Relaxed surfaces of O2Y2Bi (Amm2)

Miller indices refer to the conventional cell with roughly a = 3.9 Å, b = 3.9 Å, c = 14.0 Å. A slab's termination, or an adsorbate's site, needn't be the most stable one. Unless it was free, the lattice is the bulk crystal's, which may come from another functional.

A (102) slab (5 Bi, 10 O and 10 Y atoms), relaxed in r2SCAN with the first 10 atoms held:
25
Lattice="3.8569 0 0 1.9285 8.0303 0 0 0 30.9598" pbc="T T F"
Y 1.928 2.216 12.424
O 3.857 3.165 12.962
Bi 1.928 5.956 14.548
O 1.928 2.065 14.619
Y 3.857 3.11 15.213
Y 1.928 0.257 15.873
O 3.857 1.205 16.412
Bi 1.928 3.996 17.997
O 1.928 0.106 18.068
Y 3.857 1.151 18.662
O 1.928 6.007 7.756
Y 3.857 6.904 8.306
Bi 3.857 1.512 8.784
Y 1.928 4.181 9.022
O 3.857 5.142 9.547
O 1.928 4.067 11.208
Bi 1.928 7.726 11.678
Y 3.857 5.048 11.799
Y 3.857 6.274 19.241
O 1.928 7.214 19.829
O 3.857 5.992 21.467
Bi 1.928 1.743 21.882
Y 1.928 7.053 22.011
Y 3.857 4.307 22.814
O 1.928 5.228 23.322

A (100) slab (8 Bi, 16 O and 16 Y atoms), relaxed in r2SCAN with the first 14 atoms held:
40
Lattice="3.8569 0 0 0 13.9642 0 0 0 31.1679" pbc="T T F"
Y 1.928 1.103 13.6
O 1.928 6.883 13.6
Y 0 8.085 13.6
O 0 13.865 13.6
O 1.928 0.039 15.584
Bi 0 3.249 15.584
Y 1.928 5.93 15.584
O 0 7.021 15.584
Bi 1.928 10.231 15.584
Y 0 12.912 15.584
Y 1.928 1.103 17.567
O 1.928 6.883 17.567
Y 0 8.085 17.567
O 0 13.865 17.567
O 1.928 0.593 7.664
Y 0 13.514 7.741
Bi 1.928 11.095 8.858
O 0 0.385 9.665
O 1.928 7.456 9.652
Y 1.928 1.431 9.796
Y 0 8.497 9.827
Y 1.928 6.153 11.445
Y 0 13.001 11.498
O 1.928 0.161 11.59
Bi 0 3.461 11.582
O 0 7.207 11.586
Bi 1.928 10.477 12.377
Bi 0 3.495 18.791
O 1.928 0.225 19.582
O 0 7.143 19.578
Bi 1.928 10.443 19.585
Y 1.928 6.019 19.669
Y 0 13.135 19.723
Y 1.928 1.514 21.341
Y 0 8.413 21.372
O 0 0.473 21.516
O 1.928 7.367 21.503
Bi 0 4.113 22.31
Y 1.928 6.532 23.427
O 0 7.575 23.504

A (013) slab (10 Bi, 20 O and 20 Y atoms), relaxed in r2SCAN with the first 14 atoms held:
50
Lattice="7.9339 0 0 3.967 9.0675 0 0 0 28.5766" pbc="T T F"
O 3.967 1.609 12.017
O 7.934 1.609 12.017
O 1.983 0.484 13.59
O 5.95 0.484 13.59
Bi 1.983 4.187 14.153
Bi 5.95 4.187 14.153
Y 3.967 1.304 14.269
Y 7.934 1.304 14.269
Y 5.95 7.482 14.379
Y 9.917 7.482 14.379
O 3.967 8.216 14.987
O 7.934 8.216 14.987
O 5.95 7.091 16.56
O 9.917 7.091 16.56
O 5.95 5.47 7.732
O 9.917 5.529 7.75
Bi 0.372 0.414 8.258
Bi 3.596 0.414 8.256
Y 3.975 6.21 8.422
Y 7.925 6.21 8.421
Y 1.983 3.373 8.484
Y 5.95 3.374 8.45
O 3.979 4.116 9.086
O 7.921 4.116 9.085
O 5.95 2.884 10.566
O 1.983 2.957 10.624
Y 1.983 0.835 11.33
Y 3.975 3.706 11.297
Y 7.925 3.706 11.296
Bi 5.949 6.5 11.34
Bi 9.916 6.546 11.3
Y 5.95 0.816 11.373
Bi 1.985 1.838 16.993
Bi 5.95 1.843 16.987
Y 5.95 5.046 17.317
Y 9.917 5.045 17.313
Y 3.965 7.933 17.264
Y 7.936 7.933 17.265
O 3.967 5.736 17.929
O 7.934 5.737 17.929
O 5.95 4.634 19.525
O 9.917 4.63 19.521
Y 3.964 5.428 20.102
Y 7.936 5.427 20.102
Y 1.983 2.539 20.239
Y 5.95 2.536 20.233
Bi 5.95 8.315 20.177
Bi 9.917 8.296 20.197
O 3.967 3.254 20.815
O 7.933 3.255 20.815

A (001) slab (4 Bi, 8 O and 8 Y atoms), relaxed in r2SCAN with the first 8 atoms held:
20
Lattice="3.967 0 0 0 7.7138 0 0 0 26.5831" pbc="T T F"
Bi 1.983 0 11.951
Bi 1.983 3.857 11.951
Y 1.983 1.928 14.632
Y 1.983 5.785 14.632
O 0 1.928 15.585
O 0 5.785 15.585
O 1.983 0 15.723
O 1.983 3.857 15.723
Y 1.983 0 7.786
Y 1.983 3.857 7.786
O 0 0 8.689
O 0 3.857 8.688
O 1.983 1.928 8.755
O 1.983 5.786 8.755
Y 0 1.929 9.933
Y 0 5.785 9.933
Y 0 0 16.787
Y 0 3.857 16.787
Bi 1.983 2.306 19.246
Bi 1.983 5.408 19.246
